Relaxed structures from a DFT study of an O vacancy in a stack of amorphous HfO2 between TiN(001) electrodes with 5.2 more O per nm²

They can include metastable forms and reference structures, such as a clean host or a free molecule. Learned potentials proposed many of the starting structures, and made any amorphous part.

A periodic cell (Hf53N65O117Ti65), relaxed in r2SCAN:
300
Lattice="10.79 0 0 0 10.79 0 0.7237 -0.3621 28.615" pbc="T T T"
Ti 3.498 3.979 0.012
N 2.151 10.258 0.005
Ti 4.372 10.71 0.031
N 3.924 1.95 0.108
Ti 10.116 3.16 0.082
N 5.568 4.422 0.148
N 9.701 5.236 0.067
N 3.03 6.135 0.068
N 7.229 6.915 0.11
Ti 2.55 8.212 0.067
N 4.79 8.613 0.149
N 8.883 9.411 0.091
N 6.382 0.3 0.188
N 10.49 1.105 0.204
N 8.01 2.743 0.222
N 1.387 3.586 0.183
N 0.542 7.769 0.152
Ti 6.413 0.309 2.231
N 8.446 0.685 2.219
Ti 10.476 1.065 2.235
N 1.804 1.522 2.172
Ti 3.932 1.946 2.218
N 5.961 2.35 2.215
Ti 7.995 2.743 2.23
N 10.101 3.177 2.195
Ti 1.405 3.583 2.242
N 3.475 4.019 2.158
Ti 5.561 4.405 2.217
N 7.626 4.839 2.181
Ti 9.688 5.27 2.235
N 0.973 5.676 2.171
Ti 3.041 6.101 2.204
N 5.136 6.512 2.167
Ti 7.23 6.919 2.222
N 9.272 7.333 2.167
Ti 0.518 7.782 2.202
N 2.628 8.183 2.151
Ti 4.747 8.6 2.197
N 6.809 9.002 2.171
Ti 8.886 9.419 2.216
N 0.134 9.829 2.221
Ti 2.161 10.25 2.202
N 4.293 10.661 2.162
N 10.513 1.105 4.348
Ti 1.801 1.517 4.306
N 3.88 1.935 4.331
Ti 10.098 3.171 4.309
N 1.389 3.596 4.34
Ti 3.469 4.004 4.289
N 5.539 4.418 4.323
Ti 7.617 4.831 4.329
N 9.687 5.257 4.325
Ti 0.966 5.671 4.31
N 3.046 6.085 4.303
Ti 5.123 6.5 4.331
N 7.201 6.917 4.308
Ti 9.272 7.337 4.346
N 0.552 7.752 4.324
Ti 2.635 8.175 4.297
N 4.708 8.583 4.308
Ti 6.779 9 4.325
N 8.855 9.411 4.331
N 2.214 10.243 4.312
Ti 4.288 10.661 4.284
N 6.369 0.278 4.351
Ti 8.441 0.691 4.367
Ti 5.958 2.342 4.359
N 8.025 2.759 4.35
Ti 0.13 9.833 4.375
Ti 1.39 3.584 6.431
Ti 5.537 4.37 6.423
Ti 9.697 5.224 6.43
Ti 3.019 6.049 6.402
N 5.117 6.489 6.434
Ti 7.209 6.92 6.402
Ti 0.547 7.754 6.438
Ti 4.701 8.613 6.408
Ti 2.239 10.267 6.433
N 4.288 10.654 6.437
Ti 6.336 0.279 6.472
N 8.434 0.689 6.506
Ti 10.519 1.128 6.454
N 1.8 1.527 6.483
Ti 3.87 1.924 6.46
N 5.949 2.333 6.5
Ti 8.034 2.738 6.462
N 10.104 3.177 6.466
N 3.462 3.995 6.459
N 7.611 4.83 6.474
N 0.963 5.667 6.465
N 9.268 7.34 6.485
N 2.625 8.163 6.457
N 6.763 8.992 6.491
Ti 8.817 9.435 6.451
N 10.929 9.831 6.502
N 3.017 6.044 8.442
N 10.545 1.123 8.532
N 3.851 1.932 8.505
N 8.013 2.759 8.522
N 5.569 4.379 8.533
N 9.659 5.261 8.481
Ti 5.128 6.446 8.5
N 7.191 6.904 8.458
N 4.663 8.572 8.509
N 2.233 10.251 8.498
N 6.344 0.256 8.584
N 1.403 3.593 8.551
Ti 9.21 7.377 8.635
N 0.56 7.775 8.552
Ti 2.669 8.161 8.599
N 8.812 9.405 8.552
Ti 10.956 9.861 8.647
Ti 7.65 4.84 8.675
Ti 0.975 5.652 8.715
Ti 8.443 0.674 8.831
Ti 1.791 1.541 8.816
Ti 5.962 2.324 8.811
Ti 3.431 3.994 8.845
Ti 6.675 8.945 8.778
Ti 10.093 3.174 8.886
Ti 4.255 -0.079 9.003
O 5.035 6.178 10.36
O 0.69 5.818 10.504
O 2.665 7.997 10.506
O 0.285 9.812 10.538
O 8.661 0.801 10.58
O 5.72 2.444 10.618
O 10.008 3.443 10.598
O 3.696 3.86 10.646
O 7.638 4.911 10.594
O 9.326 7.383 10.579
O 6.369 8.535 10.608
O 4.184 0.206 10.722
O 1.906 1.489 10.723
Hf 5.748 4.456 11.262
Hf 0.659 7.86 11.261
Hf 9.641 5.258 11.575
Hf 4.367 7.625 11.596
Hf 3.784 1.99 11.907
Hf 7.915 8.395 11.927
Hf 1.031 0.209 12.074
O 7.295 10.339 12.411
Hf 8.473 1.208 12.514
O 7.373 2.782 12.623
O 5.453 6.072 12.743
O 10.877 6.616 12.715
O 9.662 8.956 12.743
O 1.578 9.123 12.675
O 8.284 6.469 12.836
O 2.986 6.812 12.893
O 10.498 1.39 13.01
O 2.41 3.414 13
O 4.89 3.609 13.005
O 4.526 8.997 13.035
O 2.59 0.811 13.191
O 10.035 4.226 13.202
O 4.999 1.111 13.613
Hf 3.412 5.084 13.831
O 6.994 8.253 13.799
Hf 0.681 3.244 14.065
Hf 9.703 7.465 14.139
Hf 6.094 10.082 14.068
Hf 2.808 8.62 14.269
Hf 6.305 2.691 14.385
O 7.535 0.974 14.528
Hf 6.604 6.286 14.452
O 7.325 4.436 14.707
O 1.665 4.914 14.949
O 0.764 7.796 15.009
Hf 3.332 0.922 15.214
O 4.839 5.286 15.257
O 4.386 9.858 15.319
O 1.865 10.094 15.336
O 1.725 2.097 15.588
O 8.531 6.425 15.591
O 3.171 7.125 15.603
O 9.223 8.863 15.575
O 10.134 3.171 15.745
O 10.089 0.561 15.937
O 4.774 2.371 15.896
O 6.819 9.907 16.097
Hf 8.706 4.423 16.281
O 6.187 7.293 16.26
O 7.382 2.661 16.446
Hf 10.988 9.473 16.368
Hf 1.366 6.406 16.461
Hf 8.175 0.681 16.577
Hf 11.167 1.93 17.098
O 10.519 5.334 17.069
Hf 4.531 6.416 17.113
Hf 7.887 8.187 17.084
O 3.523 0.438 17.278
Hf 5.075 9.849 17.376
O 11.202 7.844 17.589
Hf 5.665 2.754 17.704
O 4.025 8.27 17.829
O 0.792 -0.009 17.908
O 5.748 4.767 17.878
O 2.684 5.826 17.9
O 8.973 9.851 17.859
O 6.468 0.798 18.009
O 9.359 1.668 18.191
O 8.398 4.352 18.277
O 8.31 6.789 18.456
O 1.691 2.179 18.647
O 6.499 8.851 18.561
Hf 10.025 5.795 18.955
Hf 2.592 0.383 19.104
O 4.525 2.078 19.268
Hf 9.996 -0.158 19.441
O 10.676 3.902 19.423
O 4.91 6.48 19.423
O 4.555 10.274 19.528
Hf 6.884 5.504 19.614
O 6.783 2.939 19.703
Hf 8.837 2.913 19.879
Hf 2.89 6.174 20.003
O 0.853 6.577 19.994
Hf 6.244 0.699 20.112
O 2.936 4.161 20.149
O 1.11 9.996 20.191
Hf 5.269 8.381 20.253
O 8.278 0.803 20.462
O 10.537 1.563 20.595
Hf 1.296 3.001 20.606
O 8.679 5.062 20.602
O 9.571 9.053 20.643
O 7.114 7.312 20.67
O 3.011 8.072 20.772
O 2.615 1.383 20.869
Hf 4.468 3.1 21.035
Hf 0.668 8.258 21.148
O 5.658 4.718 21.371
O 6.397 9.806 21.451
O 5.404 1.456 21.819
O 8.792 3.013 22.033
O 11.332 4.305 22.049
O 2.872 5.988 22.127
O 9.888 7.072 22.061
Hf 8.22 8.242 22.126
O 5.157 7.454 22.166
Hf 9.524 1.182 22.43
O 3.71 10.046 22.393
O 3 3.059 22.555
Hf 9.458 5.034 22.654
Hf 2.676 0.902 22.884
O 8.754 10.182 22.899
O 0.67 1.375 23.009
Hf 3.396 7.926 23.043
O 1.303 8.411 23.039
O 7.719 6.268 23.147
Hf 5.851 5.679 23.19
Hf 5.591 -0.22 23.3
Hf 1.979 4.784 23.496
O 6.983 0.971 24.247
O 6.38 3.807 24.207
O 10.933 5.754 24.195
O 6.784 9.101 24.232
O 4.213 1.214 24.262
O 9.231 4.003 24.422
O 3.915 4.63 24.378
O 1.893 -0.034 24.58
O 9.462 1.319 24.564
O 2.433 6.742 24.613
O 4.968 6.871 24.565
O 9.582 8.629 24.637
O 4.247 9.25 24.59
O 1.214 3.345 24.824
Hf 11.241 7.699 24.916
Hf 4.787 2.94 25.116
Hf 8.429 10.197 25.081
Hf 7.888 2.655 25.222
Hf 11.424 1.446 25.302
Hf 5.688 8.324 25.914
Hf 10.494 4.619 25.984
Hf 3.693 5.885 26.096
Hf 3.037 9.992 26.108
O 1.285 8.899 26.393
O 6.193 2.493 26.462
O 10.243 -0.141 26.64
O 10.204 6.672 26.577
O 2.32 1.075 26.735
O 8.079 1.06 26.722
O 8.483 4.175 26.731
O 1.714 5.307 26.721
O 7.543 8.91 26.678
O 10.691 2.708 26.818
O 4.048 3.882 26.754
O 5.737 6.332 26.765
O 3.662 7.914 26.756
O 5.029 10.191 26.759
Ti 11.42 9.567 28.102
Ti 9.169 0.428 28.187
Ti 6.761 1.915 28.188
Ti 10.025 6.914 28.417
Ti 8.305 4.442 28.536
Ti 2.496 1.187 28.609
Ti 1.708 5.279 28.586
Ti 5.921 6.173 28.582
Ti 7.571 8.672 28.552

A periodic cell (Hf53N65O117Ti65), relaxed in r2SCAN:
300
Lattice="10.79 0 0 0 10.79 0 0.7237 -0.3621 28.615" pbc="T T T"
Ti 3.453 3.945 0.002
N 2.089 10.206 0.022
Ti 4.34 10.672 0.046
N 3.886 1.911 0.134
Ti 10.079 3.127 0.067
N 9.677 5.217 0.085
N 3 6.065 0.104
N 7.206 6.881 0.129
Ti 2.491 8.146 0.071
N 8.852 9.373 0.117
N 6.341 0.256 0.21
N 10.457 1.086 0.23
N 7.981 2.724 0.227
N 1.358 3.543 0.197
N 5.54 4.413 0.2
N 0.508 7.707 0.166
N 4.756 8.571 0.162
Ti 6.384 0.269 2.245
N 8.414 0.654 2.23
Ti 10.444 1.035 2.248
N 1.772 1.484 2.191
Ti 3.896 1.911 2.233
N 5.932 2.316 2.218
Ti 7.969 2.717 2.243
N 10.07 3.147 2.202
N 3.443 3.979 2.182
Ti 5.529 4.38 2.236
N 7.6 4.809 2.2
N 0.942 5.636 2.194
Ti 3.009 6.052 2.227
N 5.106 6.478 2.192
Ti 7.206 6.887 2.241
N 9.243 7.3 2.198
Ti 0.482 7.743 2.221
N 2.594 8.142 2.167
Ti 4.708 8.558 2.208
N 6.777 8.965 2.198
Ti 8.861 9.381 2.228
N 0.1 9.793 2.247
Ti 2.119 10.211 2.211
N 4.258 10.623 2.177
Ti 1.374 3.543 2.259
Ti 9.662 5.24 2.252
Ti 1.771 1.485 4.329
N 3.851 1.902 4.343
Ti 10.07 3.14 4.321
Ti 3.44 3.968 4.316
N 5.512 4.385 4.342
Ti 7.593 4.799 4.349
N 9.66 5.224 4.34
Ti 0.936 5.635 4.327
N 3.017 6.05 4.317
Ti 5.095 6.467 4.347
N 7.173 6.885 4.321
N 0.523 7.718 4.338
Ti 2.606 8.139 4.319
N 4.678 8.551 4.314
N 8.826 9.38 4.344
N 2.184 10.21 4.319
Ti 4.257 10.628 4.297
N 6.34 0.246 4.36
Ti 8.415 0.661 4.384
N 10.484 1.074 4.363
Ti 5.93 2.31 4.373
N 7.999 2.728 4.363
N 1.36 3.563 4.355
Ti 9.245 7.305 4.373
Ti 6.75 8.967 4.35
Ti 10.891 9.803 4.391
Ti 1.354 3.555 6.444
Ti 5.516 4.337 6.438
Ti 9.674 5.184 6.445
Ti 2.99 6.013 6.412
N 5.091 6.457 6.44
Ti 7.186 6.884 6.413
Ti 0.521 7.72 6.448
Ti 4.669 8.586 6.41
Ti 2.209 10.239 6.437
N 4.262 10.625 6.448
Ti 6.313 0.257 6.476
N 8.41 0.662 6.524
Ti 10.491 1.11 6.471
N 1.774 1.5 6.503
Ti 3.847 1.895 6.47
N 5.927 2.305 6.517
Ti 8.017 2.712 6.476
N 10.078 3.148 6.477
N 3.434 3.965 6.484
N 7.588 4.798 6.493
N 0.935 5.635 6.482
N 9.243 7.308 6.503
N 2.596 8.133 6.461
N 6.737 8.963 6.51
Ti 8.795 9.407 6.463
N 10.902 9.803 6.513
N 2.984 6.017 8.446
N 10.527 1.107 8.547
N 3.832 1.902 8.513
N 9.643 5.215 8.509
Ti 5.108 6.426 8.489
N 7.167 6.875 8.466
N 4.634 8.546 8.503
N 2.21 10.224 8.495
N 6.324 0.231 8.591
N 8.004 2.736 8.556
N 1.363 3.568 8.579
N 5.552 4.354 8.56
Ti 9.186 7.352 8.619
N 0.537 7.748 8.568
Ti 2.646 8.132 8.572
N 8.791 9.372 8.57
Ti 10.938 9.832 8.643
Ti 7.636 4.81 8.674
Ti 0.945 5.62 8.732
Ti 6.646 8.927 8.724
Ti 8.433 0.65 8.82
Ti 1.764 1.514 8.787
Ti 5.941 2.289 8.812
Ti 3.4 3.972 8.822
Ti 10.07 3.165 9.002
Ti 4.23 10.675 8.987
O 4.966 6.174 10.341
O 0.659 5.797 10.53
O 2.649 7.995 10.495
O 0.296 9.79 10.532
O 8.714 0.745 10.57
O 5.691 2.42 10.625
O 3.664 3.845 10.627
O 7.618 4.918 10.607
O 9.32 7.347 10.583
O 6.296 8.506 10.599
O 4.166 0.152 10.714
O 1.904 1.462 10.711
O 10.002 3.475 10.74
Hf 5.709 4.468 11.199
Hf 0.677 7.846 11.226
Hf 9.585 5.32 11.629
Hf 4.363 7.666 11.557
Hf 3.783 1.961 11.835
Hf 7.881 8.429 11.841
Hf 1.036 0.2 12.065
O 7.21 10.353 12.338
Hf 8.507 1.117 12.496
O 7.468 2.713 12.572
O 5.39 6.082 12.694
O 10.825 6.639 12.711
O 1.539 9.113 12.677
O 9.6 9.084 12.705
O 8.241 6.527 12.763
O 2.398 3.402 12.925
O 4.899 3.595 12.948
O 2.952 6.835 12.883
O 10.538 1.455 12.998
O 4.517 8.982 13.049
O 2.597 0.795 13.18
O 5.008 1.106 13.571
O 9.869 4.379 13.634
Hf 3.429 5.076 13.715
O 7.012 8.29 13.743
Hf 0.749 3.153 14.058
Hf 9.638 7.591 14.083
Hf 6.103 10.088 14.052
Hf 6.328 2.663 14.278
Hf 2.791 8.639 14.26
Hf 6.505 6.374 14.415
O 7.564 0.936 14.496
O 7.179 4.506 14.47
O 1.709 4.897 14.893
O 0.694 7.792 15.01
Hf 3.404 0.94 15.199
O 4.744 5.411 15.202
O 4.405 9.868 15.307
O 8.452 6.484 15.424
O 1.874 10.091 15.359
O 1.822 2.121 15.539
Hf 8.939 4.452 15.538
O 9.198 8.902 15.577
O 3.076 7.234 15.672
O 4.913 2.375 15.848
O 10.329 3.074 15.75
O 10.18 0.526 15.889
O 6.852 9.921 16.072
O 6.12 7.402 16.224
O 7.61 2.822 16.262
Hf 1.32 6.32 16.378
Hf 10.984 9.444 16.377
Hf 8.269 0.694 16.535
O 10.349 5.333 16.961
Hf 0.455 1.885 17.121
Hf 4.467 6.482 17.097
Hf 7.859 8.19 17.073
O 3.589 0.484 17.255
Hf 5.113 9.863 17.333
Hf 5.921 2.908 17.593
O 11.072 7.708 17.594
O 5.732 4.894 17.738
O 8.996 9.875 17.815
O 0.808 -0.069 17.909
O 6.607 0.889 17.913
O 2.627 5.851 17.875
O 4.037 8.33 17.886
O 9.458 1.688 18.133
O 8.16 6.476 18.197
O 6.55 8.903 18.535
O 1.812 2.132 18.617
Hf 10.103 6.127 18.889
Hf 2.617 0.297 19.063
O 7.369 3.5 19.053
O 5.018 2.282 19.325
O 10.777 3.993 19.276
O 4.909 6.475 19.406
Hf 6.857 5.525 19.549
O 4.591 10.322 19.463
Hf 10.046 10.509 19.477
Hf 9.104 2.975 19.884
O 9.652 8.289 19.897
Hf 6.324 0.622 19.981
Hf 2.923 6.128 20.031
O 3.048 4.111 20.06
O 0.948 6.577 20.061
O 1.264 9.916 20.094
O 8.328 0.831 20.335
Hf 5.229 8.377 20.26
O 8.842 5.159 20.421
O 10.671 1.55 20.509
Hf 1.399 2.982 20.559
O 7.14 7.307 20.555
O 2.817 1.339 20.794
O 3.087 8.044 20.799
Hf 4.484 3.061 21.097
Hf 0.747 8.303 21.162
O 5.762 4.606 21.328
O 6.47 9.759 21.258
O 10.014 9.903 21.556
O 5.706 1.51 21.713
Hf 8.45 8.366 21.678
O 8.928 2.971 21.936
O 0.598 4.319 21.962
O 3.009 5.89 22.119
O 5.241 7.421 22.145
O 9.974 7.169 22.184
Hf 9.552 1.013 22.38
O 2.869 2.996 22.447
O 3.939 10.016 22.407
Hf 9.508 5.034 22.613
Hf 2.704 0.781 22.855
O 0.675 1.306 23.013
O 7.787 6.153 23.031
O 8.091 10.422 23.014
Hf 3.503 7.858 23.097
O 1.442 8.407 23.062
Hf 5.85 -0.073 23.171
Hf 5.941 5.647 23.151
Hf 2.005 4.718 23.463
O 4.226 1.267 24.084
O 10.932 5.733 24.156
O 6.465 3.904 24.293
O 6.734 1.289 24.436
O 9.278 3.962 24.378
O 3.921 4.45 24.369
O 9.423 1.237 24.535
O 6.553 9.27 24.475
O 1.92 -0.032 24.59
O 2.437 6.602 24.597
O 4.992 6.788 24.556
O 9.649 8.844 24.571
O 4.012 9.072 24.7
O 1.188 3.327 24.807
Hf 11.219 7.713 24.794
Hf 4.962 2.834 25.117
Hf 8.323 10.181 25.157
Hf 11.407 1.431 25.251
Hf 7.971 2.679 25.297
Hf 10.519 4.614 25.951
Hf 5.581 8.278 25.973
Hf 3.686 5.755 26.063
Hf 2.95 9.908 26.149
O 1.218 8.82 26.365
O 10.192 6.668 26.539
O 6.293 2.585 26.619
O 10.252 -0.184 26.715
O 8.083 0.963 26.727
O 8.519 4.235 26.736
O 1.705 5.231 26.741
O 7.511 8.803 26.722
O 2.258 1.04 26.755
O 10.636 2.68 26.794
O 4.062 3.772 26.751
O 5.689 6.25 26.792
O 3.593 7.785 26.813
O 4.94 10.149 26.792
Ti 11.352 9.562 28.074
Ti 9.126 0.394 28.223
Ti 6.719 1.92 28.289
Ti 10.012 6.88 28.372
Ti 8.295 4.442 28.543
Ti 2.456 1.152 28.6
Ti 1.677 5.234 28.598
Ti 5.883 6.116 28.597
Ti 7.534 8.616 28.566

A periodic cell (Hf53N65O117Ti65), relaxed in HSE06:
300
Lattice="10.79 0 0 0 10.79 0 0.7237 -0.3621 28.615" pbc="T T T"
Ti 1.75 1.55 0.028
Ti 0.93 5.588 0.017
Ti 5.177 6.506 0.025
Ti 10.094 3.133 0.1
Ti 3.393 3.986 0.054
N 9.665 5.226 0.126
N 7.203 6.894 0.148
Ti 2.45 8.134 0.091
N 8.85 9.396 0.131
N 2.08 10.201 0.066
Ti 4.362 10.66 0.065
N 6.329 0.293 0.223
N 3.852 1.924 0.187
N 7.962 2.736 0.237
N 1.345 3.552 0.227
N 5.525 4.44 0.244
N 2.979 6.079 0.153
N 0.519 7.687 0.21
N 4.756 8.594 0.197
N 10.441 1.118 0.274
N 8.406 0.67 2.244
N 1.761 1.492 2.213
N 5.918 2.334 2.194
N 10.063 3.166 2.219
N 3.425 3.995 2.201
N 7.593 4.828 2.209
N 0.935 5.644 2.212
N 5.097 6.502 2.211
N 9.231 7.311 2.201
Ti 0.468 7.758 2.248
N 2.582 8.163 2.174
Ti 4.694 8.601 2.237
N 6.771 8.981 2.21
Ti 8.875 9.382 2.244
N 0.085 9.811 2.25
Ti 2.075 10.202 2.226
N 4.252 10.638 2.185
Ti 6.404 0.318 2.262
Ti 10.402 1.037 2.263
Ti 3.916 1.906 2.269
Ti 7.928 2.752 2.259
Ti 1.387 3.558 2.306
Ti 5.504 4.376 2.268
Ti 9.668 5.271 2.281
Ti 2.974 6.091 2.263
Ti 7.213 6.88 2.272
Ti 1.739 1.53 4.335
N 3.836 1.922 4.346
Ti 10.084 3.124 4.334
Ti 3.404 4 4.322
N 5.509 4.41 4.349
Ti 7.605 4.84 4.348
N 9.643 5.238 4.345
Ti 0.9 5.61 4.327
N 3.01 6.063 4.324
Ti 5.123 6.518 4.347
N 7.168 6.905 4.316
N 0.511 7.733 4.345
Ti 2.634 8.14 4.326
N 4.668 8.565 4.312
N 8.813 9.402 4.34
N 2.18 10.224 4.311
Ti 4.241 10.617 4.303
N 6.328 0.258 4.351
Ti 8.422 0.662 4.383
N 10.474 1.087 4.359
Ti 5.92 2.326 4.362
N 7.995 2.741 4.358
N 1.346 3.583 4.362
Ti 9.194 7.343 4.38
Ti 6.71 8.966 4.353
Ti 10.893 9.857 4.394
Ti 10.451 1.113 6.449
Ti 3.876 1.893 6.444
Ti 1.374 3.572 6.413
Ti 5.492 4.311 6.415
Ti 9.688 5.218 6.428
Ti 2.954 6.054 6.393
N 5.084 6.476 6.43
Ti 7.19 6.878 6.376
Ti 0.519 7.745 6.441
Ti 4.636 8.638 6.377
Ti 8.824 9.413 6.438
Ti 2.166 10.242 6.414
N 4.254 10.641 6.441
Ti 6.329 0.311 6.455
N 8.403 0.679 6.513
N 1.764 1.516 6.493
N 5.92 2.319 6.515
Ti 7.97 2.74 6.455
N 10.072 3.166 6.465
N 3.425 3.981 6.482
N 7.581 4.815 6.482
N 0.928 5.648 6.477
N 9.232 7.326 6.499
N 2.591 8.155 6.46
N 6.73 8.979 6.49
N 10.892 9.827 6.512
N 2.967 6.043 8.415
N 7.166 6.888 8.444
N 10.51 1.115 8.525
N 3.835 1.922 8.478
N 7.984 2.751 8.517
N 5.552 4.368 8.529
N 9.634 5.238 8.47
Ti 5.131 6.466 8.457
N 0.532 7.773 8.535
N 4.62 8.566 8.475
N 8.785 9.389 8.534
N 2.196 10.237 8.468
N 6.317 0.262 8.551
N 1.358 3.594 8.554
Ti 7.634 4.836 8.64
Ti 9.143 7.386 8.59
Ti 2.666 8.121 8.554
Ti 10.969 9.88 8.624
Ti 0.928 5.61 8.701
Ti 6.626 8.927 8.696
Ti 8.428 0.651 8.794
Ti 1.756 1.557 8.755
Ti 5.936 2.303 8.785
Ti 3.388 3.987 8.776
Ti 4.213 -0.095 8.934
Ti 10.073 3.168 8.938
O 4.959 6.199 10.299
O 8.672 0.742 10.532
O 0.646 5.813 10.481
O 9.304 7.348 10.542
O 2.641 7.998 10.466
O 0.29 9.806 10.503
O 4.162 0.173 10.647
O 5.694 2.438 10.581
O 3.662 3.855 10.576
O 7.607 4.921 10.56
O 6.305 8.517 10.555
O 1.911 1.48 10.673
O 10 3.489 10.664
Hf 5.689 4.485 11.142
Hf 0.655 7.856 11.182
Hf 4.345 7.658 11.547
Hf 9.587 5.313 11.583
Hf 3.782 1.978 11.79
Hf 7.87 8.403 11.823
Hf 1.067 0.203 12.03
O 7.221 10.322 12.335
Hf 8.515 1.081 12.475
O 7.486 2.671 12.566
O 1.539 9.11 12.647
O 5.387 6.069 12.663
O 8.248 6.507 12.737
O 10.825 6.629 12.663
O 9.592 9.041 12.675
O 2.408 3.417 12.894
O 4.908 3.582 12.905
O 2.959 6.826 12.868
O 10.549 1.43 12.956
O 4.503 8.979 13.03
O 2.608 0.819 13.148
O 5.015 1.086 13.564
O 9.896 4.36 13.608
Hf 3.441 5.066 13.7
O 6.991 8.259 13.718
Hf 0.77 3.141 14.037
Hf 6.106 10.067 14.042
Hf 9.653 7.559 14.057
Hf 6.332 2.636 14.249
Hf 2.78 8.615 14.243
Hf 6.521 6.343 14.396
O 7.566 0.909 14.486
O 7.194 4.474 14.451
O 1.727 4.873 14.883
O 0.706 7.767 14.994
Hf 3.421 0.919 15.185
O 4.766 5.391 15.181
O 4.414 9.85 15.297
O 1.878 10.072 15.336
O 8.472 6.444 15.392
O 1.842 2.106 15.518
Hf 8.956 4.421 15.508
O 9.207 8.858 15.563
O 10.347 3.044 15.722
O 3.083 7.199 15.65
O 4.933 2.35 15.839
O 10.186 0.497 15.876
O 6.86 9.897 16.067
O 6.148 7.361 16.213
O 7.625 2.802 16.252
Hf 1.331 6.296 16.373
Hf 10.985 9.417 16.363
Hf 8.275 0.677 16.526
O 10.363 5.295 16.958
Hf 0.475 1.848 17.09
Hf 4.478 6.463 17.085
Hf 7.868 8.174 17.072
O 3.592 0.46 17.248
Hf 5.119 9.841 17.328
Hf 5.942 2.899 17.581
O 11.074 7.674 17.573
O 5.735 4.881 17.75
O 9.016 9.864 17.791
O 0.823 -0.095 17.893
O 6.62 0.877 17.9
O 2.636 5.847 17.876
O 4.054 8.303 17.854
O 9.488 1.673 18.126
O 8.179 6.465 18.206
O 6.559 8.891 18.529
O 1.796 2.109 18.622
Hf 10.117 6.085 18.883
Hf 2.625 0.287 19.063
O 7.377 3.489 19.051
O 5.033 2.262 19.313
O 10.783 3.993 19.302
O 4.912 6.463 19.422
O 4.599 10.296 19.456
Hf 10.066 10.512 19.461
Hf 6.869 5.514 19.561
Hf 9.11 2.959 19.886
O 9.653 8.348 19.889
Hf 6.33 0.604 19.961
Hf 2.925 6.123 20.045
O 3.047 4.102 20.068
O 0.945 6.593 20.065
O 1.276 9.898 20.083
O 8.336 0.815 20.319
Hf 5.242 8.35 20.289
O 8.841 5.138 20.415
O 10.676 1.547 20.518
Hf 1.402 2.973 20.572
O 7.145 7.298 20.567
O 2.828 1.328 20.802
O 3.107 8.032 20.817
Hf 4.486 3.039 21.084
Hf 0.738 8.306 21.181
O 5.754 4.579 21.349
O 6.48 9.75 21.253
Hf 8.458 8.432 21.627
O 10.052 9.923 21.563
O 5.721 1.495 21.694
O 8.949 2.959 21.937
O 0.613 4.305 21.984
O 3.012 5.88 22.137
O 9.915 7.185 22.172
O 5.248 7.393 22.177
Hf 9.585 1.011 22.393
O 2.886 2.987 22.452
O 3.965 10.011 22.455
Hf 9.501 5.01 22.64
Hf 2.728 0.788 22.881
O 0.706 1.303 23.024
O 8.107 10.395 23.004
O 7.768 6.014 23.079
Hf 3.51 7.84 23.125
O 1.442 8.377 23.08
Hf 5.871 -0.053 23.165
Hf 5.917 5.591 23.192
Hf 2.016 4.699 23.479
O 4.27 1.284 24.082
O 10.918 5.73 24.175
O 6.47 3.872 24.392
O 9.294 3.916 24.414
O 3.939 4.421 24.408
O 9.459 1.207 24.531
O 6.775 1.275 24.457
O 6.522 9.287 24.493
O 1.955 0.002 24.632
O 2.439 6.567 24.621
O 4.995 6.77 24.593
O 9.673 8.833 24.622
O 1.199 3.33 24.841
Hf 11.234 7.704 24.841
O 3.969 9.031 24.754
Hf 8.311 10.154 25.142
Hf 4.987 2.809 25.192
Hf 11.418 1.431 25.286
Hf 7.999 2.638 25.36
Hf 10.523 4.609 25.969
Hf 5.564 8.274 25.995
Hf 3.688 5.742 26.097
Hf 2.938 9.903 26.202
O 1.225 8.81 26.407
O 10.198 6.66 26.584
O 8.185 0.87 26.663
O 6.321 2.486 26.716
O 7.493 8.79 26.746
O 10.354 -0.164 26.772
O 2.274 1.044 26.814
O 10.638 2.683 26.828
O 4.091 3.776 26.806
O 8.524 4.241 26.771
O 1.705 5.223 26.787
O 5.673 6.261 26.849
O 4.925 10.141 26.831
O 3.587 7.769 26.865
Ti 11.309 9.629 28.086
Ti 9.066 0.449 28.219
Ti 9.991 6.882 28.398
Ti 6.596 2.021 28.472
Ti 8.308 4.459 28.561
Ti 7.53 8.62 28.58
